Relaxed crystal structures

NaInO (C2/m), relaxed in r2SCAN:
{"group": "C2/m", "cell": {"a": 9.076, "b": 3.197, "c": 7.263, "beta": 91.22}, "sites": [["Na", "4i", 0.1303, 0, 0.877], ["In", "4i", 0.6292, 0, 0.3928], ["O", "4i", 0.1369, 0, 0.1865]]}

NaTlO (C2/m), relaxed in r2SCAN:
{"group": "C2/m", "cell": {"a": 7.049, "b": 3.473, "c": 9.691, "beta": 99.72}, "sites": [["Na", "4i", 0.1314, 0, 0.9105], ["Tl", "4i", 0.6348, 0, 0.3266], ["O", "4i", 0.1969, 0, 0.1619]]}
